Relaxed point defects in Cu7O14Ba4Y2 (Cmmm)

Each is one defect in a periodic cell, named by the atoms that it adds and removes. Nearby atoms may have rearranged, and its site needn't be the most stable one. Unless it was free, the lattice is the bulk crystal's, which may come from another functional.

One interstitial O atom (Ba16Cu28O57Y8, net moment 0.2 μB), relaxed in r2SCAN with the lattice free:
109
Lattice="0 0 -7.6982 7.7189 -0.0001 0 1.93 -25.4376 19.2454" pbc="T T T"
Ba 5.79 -2.348 -5.806
Ba 1.931 -2.255 -5.742
O 1.931 -4.455 -3.858
O 5.79 -4.522 -3.858
Cu 3.864 -4.335 -3.858
Cu 7.716 -4.334 -3.858
O 4.014 -1.795 -3.858
O 7.568 -1.797 -3.858
Cu 0.061 -0.002 -3.858
O 1.93 -0.001 -3.858
Cu 3.8 0 -3.858
Ba 1.931 -2.255 -1.974
O 3.859 -7.363 -1.933
O 7.721 -7.363 -1.933
Y 5.79 -5.961 -1.934
Y 1.931 -5.932 -1.931
O 3.861 -4.501 -1.934
O 7.719 -4.501 -1.933
Ba 5.79 -2.348 -1.91
O 3.859 -9.888 -0.009
O 7.721 -9.889 -0.009
Cu 3.858 -7.578 -0.009
Cu 7.722 -7.578 -0.009
O 5.79 -7.364 -0.009
O 1.93 -7.344 -0.009
O 1.93 -4.492 -0.009
O 5.79 -4.507 -0.009
Cu 3.854 -4.333 -0.009
Cu 7.726 -4.336 -0.009
O 3.832 -1.788 -0.009
O 7.748 -1.785 -0.009
Cu 0.007 0 -0.009
Cu 3.853 -0.002 -0.009
Ba 1.93 -9.593 1.915
Ba 5.79 -9.603 1.916
O 3.859 -7.363 1.916
O 7.721 -7.363 1.916
Y 5.79 -5.961 1.916
Y 1.931 -5.932 1.913
O 3.861 -4.501 1.916
O 7.719 -4.501 1.916
Cu 1.931 -13.732 3.84
Cu 5.789 -13.731 3.84
O 3.86 -13.574 3.84
O 7.72 -13.574 3.84
O 1.93 -11.864 3.84
O 5.79 -11.862 3.84
Cu 3.859 -11.705 3.84
Cu 7.721 -11.705 3.84
O 3.857 -9.885 3.84
O 7.723 -9.886 3.84
Cu 3.858 -7.578 3.84
Cu 7.722 -7.578 3.84
O 5.79 -7.37 3.84
O 1.93 -7.329 3.84
Ba 3.86 -15.846 5.764
Ba 7.72 -15.837 5.765
Ba 1.93 -9.593 5.766
Ba 5.79 -9.603 5.764
O 3.86 -18.11 7.689
O 7.72 -18.07 7.689
Cu 1.933 -17.862 7.689
Cu 5.787 -17.862 7.689
O 1.934 -15.554 7.689
O 5.787 -15.554 7.689
Cu 1.932 -13.735 7.689
Cu 5.789 -13.735 7.689
O 3.86 -13.576 7.689
O 7.72 -13.578 7.689
O 1.93 -11.866 7.689
O 5.79 -11.866 7.689
Cu 3.86 -11.707 7.689
Cu 7.72 -11.708 7.689
O 1.93 -20.939 9.613
O 5.791 -20.939 9.614
Y 3.86 -19.508 9.617
Y 7.72 -19.479 9.614
O 1.932 -18.077 9.614
O 5.788 -18.077 9.614
Ba 3.86 -15.846 9.615
Ba 7.72 -15.837 9.613
O 1.958 -23.652 11.538
O 5.762 -23.655 11.538
Cu 1.937 -21.107 11.538
Cu 5.784 -21.104 11.538
O 3.861 -20.947 11.538
O 7.719 -20.933 11.538
O 3.86 -18.095 11.538
O 7.72 -18.076 11.538
Cu 1.932 -17.861 11.538
Cu 5.788 -17.861 11.538
O 1.932 -15.551 11.538
O 5.788 -15.55 11.538
Ba 7.719 -23.091 13.439
Ba 3.86 -23.184 13.504
O 1.93 -20.939 13.463
O 5.791 -20.939 13.463
Y 3.86 -19.508 13.46
Y 7.72 -19.479 13.463
O 1.932 -18.077 13.463
O 5.788 -18.077 13.463
O 5.942 -23.642 15.387
O 9.496 -23.644 15.387
Cu 1.927 -21.104 15.387
Cu 5.794 -21.105 15.387
O 3.86 -20.984 15.387
O 7.72 -20.917 15.387
Ba 3.86 -23.184 17.271
Ba 7.719 -23.091 17.336
